Relaxed surfaces of Cu3Al (Fm-3m)

Miller indices refer to the conventional cell with roughly a = 5.8 Å. A slab's termination, or an adsorbate's site, needn't be the most stable one. Unless it was free, the lattice is the bulk crystal's, which may come from another functional.

A (110) slab (4 Al and 12 Cu atoms), relaxed in RPBE:
16
Lattice="4.1823 0 0 0 5.9147 0 0 0 20.4134" pbc="T T F"
Cu 2.091 1.521 6.936
Cu 2.091 4.394 6.936
Al 0 2.957 7.124
Cu 0 0 7.221
Al 2.091 0 8.949
Cu 2.091 2.957 9.053
Cu 0 1.517 9.325
Cu 0 4.398 9.325
Cu 2.091 1.44 11.088
Cu 2.091 4.474 11.088
Cu 0 0 11.36
Al 0 2.957 11.464
Cu 2.091 2.957 13.193
Al 2.091 0 13.289
Cu 0 1.436 13.477
Cu 0 4.478 13.477

A (110) slab with H added as an adsorbate (8 Al, 24 Cu and 1 H atoms), relaxed in RPBE with the first 16 atoms held:
33
Lattice="4.1823 5.9147 0 -4.1823 5.9147 0 0 0 20.4134" pbc="T T F"
Cu -2.091 4.394 5.686
Cu 2.091 4.394 5.686
Cu -2.091 7.436 5.686
Cu 2.091 7.436 5.686
Al 0 2.957 5.874
Al 0 8.872 5.874
Cu 0 0 5.971
Cu 0 5.915 5.971
Al -2.091 5.915 7.699
Al 2.091 5.915 7.699
Cu -2.091 2.957 7.803
Cu 2.091 2.957 7.803
Cu 0 1.517 8.075
Cu 0 4.398 8.075
Cu 0 7.431 8.075
Cu 0 10.312 8.075
Cu -2.1 4.473 9.827
Cu 2.082 7.357 9.827
Cu 2.118 4.465 9.858
Cu -2.065 7.364 9.858
Cu 0.019 0.048 10.161
Al 0.003 2.957 10.157
Cu 0.019 5.867 10.161
Al -0.003 8.872 10.248
Cu -2.081 2.957 11.917
Al -2.024 5.87 12.048
Al 2.158 5.959 12.048
Cu -2.018 8.872 12.003
Cu 0.087 1.483 12.301
Cu 0.087 4.432 12.301
Cu 0.048 7.325 12.263
Cu 0.048 10.419 12.263
H 0.754 2.957 13.049

A (110) slab with H added as an adsorbate (8 Al, 24 Cu and 1 H atoms), relaxed in RPBE with the first 16 atoms held:
33
Lattice="4.1823 5.9147 0 -4.1823 5.9147 0 0 0 20.4134" pbc="T T F"
Cu -2.091 4.394 5.686
Cu 2.091 4.394 5.686
Cu -2.091 7.436 5.686
Cu 2.091 7.436 5.686
Al 0 2.957 5.874
Al 0 8.872 5.874
Cu 0 0 5.971
Cu 0 5.915 5.971
Al -2.091 5.915 7.699
Al 2.091 5.915 7.699
Cu -2.091 2.957 7.803
Cu 2.091 2.957 7.803
Cu 0 1.517 8.075
Cu 0 4.398 8.075
Cu 0 7.431 8.075
Cu 0 10.312 8.075
Cu -2.097 4.467 9.849
Cu 2.097 4.467 9.849
Cu -2.086 7.362 9.849
Cu 2.086 7.362 9.849
Al 0 2.957 10.143
Cu 0 0.028 10.153
Cu 0 5.887 10.153
Al 0 8.872 10.242
Cu -2.07 8.872 11.958
Cu 2.07 8.872 11.958
Al -2.091 5.915 12.052
Al 2.091 5.915 12.052
Cu 0 1.457 12.271
Cu 0 4.458 12.271
Cu 0 7.335 12.27
Cu 0 10.409 12.27
H 0 2.957 13.071

A (110) slab with H added as an adsorbate (8 Al, 24 Cu and 1 H atoms), relaxed in RPBE with the first 16 atoms held:
33
Lattice="4.1823 5.9147 0 -4.1823 5.9147 0 0 0 20.4134" pbc="T T F"
Cu -2.091 4.394 5.686
Cu 2.091 4.394 5.686
Cu -2.091 7.436 5.686
Cu 2.091 7.436 5.686
Al 0 2.957 5.874
Al 0 8.872 5.874
Cu 0 0 5.971
Cu 0 5.915 5.971
Al -2.091 5.915 7.699
Al 2.091 5.915 7.699
Cu -2.091 2.957 7.803
Cu 2.091 2.957 7.803
Cu 0 1.517 8.075
Cu 0 4.398 8.075
Cu 0 7.431 8.075
Cu 0 10.312 8.075
Cu -2.091 4.456 9.796
Cu 2.091 7.373 9.796
Cu 2.091 4.464 9.868
Cu -2.091 7.365 9.868
Cu 0 0 10.154
Al 0.008 2.957 10.233
Cu 0 5.915 10.154
Al -0.008 8.872 10.233
Cu -2.091 2.957 11.931
Cu 2.091 2.957 11.983
Al -2.091 5.808 12.016
Al 2.091 6.022 12.016
Cu 0.043 1.436 12.288
Cu 0.043 4.479 12.288
Cu -0.043 7.351 12.288
Cu -0.043 10.393 12.288
H 2.091 2.957 13.516

A (110) slab with OH added as an adsorbate (8 Al, 24 Cu, 1 H and 1 O atoms), relaxed in RPBE with the first 16 atoms held:
34
Lattice="4.1823 5.9147 0 -4.1823 5.9147 0 0 0 20.4134" pbc="T T F"
Cu -2.091 4.394 5.686
Cu 2.091 4.394 5.686
Cu -2.091 7.436 5.686
Cu 2.091 7.436 5.686
Al 0 2.957 5.874
Al 0 8.872 5.874
Cu 0 0 5.971
Cu 0 5.915 5.971
Al -2.091 5.915 7.699
Al 2.091 5.915 7.699
Cu -2.091 2.957 7.803
Cu 2.091 2.957 7.803
Cu 0 1.517 8.075
Cu 0 4.398 8.075
Cu 0 7.431 8.075
Cu 0 10.312 8.075
Cu 2.136 4.515 9.803
Cu 2.108 7.351 9.828
Cu -2.082 4.499 9.877
Cu -2.046 7.316 9.899
Cu 0.044 5.891 10.084
Al 0.03 8.858 10.127
Al 0.042 2.931 10.21
Cu -4.139 5.975 10.26
Cu -2.015 2.978 11.943
Cu -2.029 8.947 11.862
Al 2.199 5.925 12.044
Cu 0.107 7.36 12.116
Cu 0.099 4.498 12.202
Al -2.021 5.868 12.178
Cu 0.041 10.222 12.163
Cu 0.042 1.644 12.384
O -2.801 6.485 13.717
H -2.255 7.032 14.308

A (110) slab with OH added as an adsorbate (8 Al, 24 Cu, 1 H and 1 O atoms), relaxed in RPBE with the first 16 atoms held:
34
Lattice="4.1823 5.9147 0 -4.1823 5.9147 0 0 0 20.4134" pbc="T T F"
Cu -2.091 4.394 5.686
Cu 2.091 4.394 5.686
Cu -2.091 7.436 5.686
Cu 2.091 7.436 5.686
Al 0 2.957 5.874
Al 0 8.872 5.874
Cu 0 0 5.971
Cu 0 5.915 5.971
Al -2.091 5.915 7.699
Al 2.091 5.915 7.699
Cu -2.091 2.957 7.803
Cu 2.091 2.957 7.803
Cu 0 1.517 8.075
Cu 0 4.398 8.075
Cu 0 7.431 8.075
Cu 0 10.312 8.075
Cu 2.125 4.491 9.812
Cu 2.125 7.338 9.812
Cu -2.058 4.498 9.879
Cu -2.058 7.332 9.879
Cu 0.055 5.915 10.095
Al 0.047 2.944 10.181
Al 0.047 8.885 10.181
Cu -4.132 5.915 10.256
Cu -2.012 2.938 11.905
Cu -2.012 8.891 11.905
Al 2.192 5.915 12.025
Al -1.958 5.915 12.09
Cu 0.118 4.465 12.179
Cu 0.118 7.364 12.179
Cu 0.044 1.626 12.288
Cu 0.044 10.203 12.288
O -2.98 5.915 13.603
H -2.558 5.915 14.48

A (110) slab with OH added as an adsorbate (8 Al, 24 Cu, 1 H and 1 O atoms), relaxed in RPBE with the first 16 atoms held:
34
Lattice="4.1823 5.9147 0 -4.1823 5.9147 0 0 0 20.4134" pbc="T T F"
Cu -2.091 4.394 5.686
Cu 2.091 4.394 5.686
Cu -2.091 7.436 5.686
Cu 2.091 7.436 5.686
Al 0 2.957 5.874
Al 0 8.872 5.874
Cu 0 0 5.971
Cu 0 5.915 5.971
Al -2.091 5.915 7.699
Al 2.091 5.915 7.699
Cu -2.091 2.957 7.803
Cu 2.091 2.957 7.803
Cu 0 1.517 8.075
Cu 0 4.398 8.075
Cu 0 7.431 8.075
Cu 0 10.312 8.075
Cu 2.091 4.472 9.826
Cu 2.091 7.351 9.821
Cu -2.091 7.306 9.922
Cu -2.091 4.533 9.956
Al -0.002 2.959 10.138
Cu 0.024 5.913 10.114
Cu 4.158 5.913 10.114
Al 0.002 8.874 10.138
Cu -2.091 8.859 11.931
Cu 2.091 8.856 11.923
Al 2.091 5.915 12.048
Cu -0.032 1.489 12.137
Cu 0.035 4.421 12.141
Cu 0.032 7.404 12.137
Cu -0.035 10.335 12.141
Al -2.091 5.936 12.353
O -2.091 5.702 14.105
H -2.091 6.463 14.705
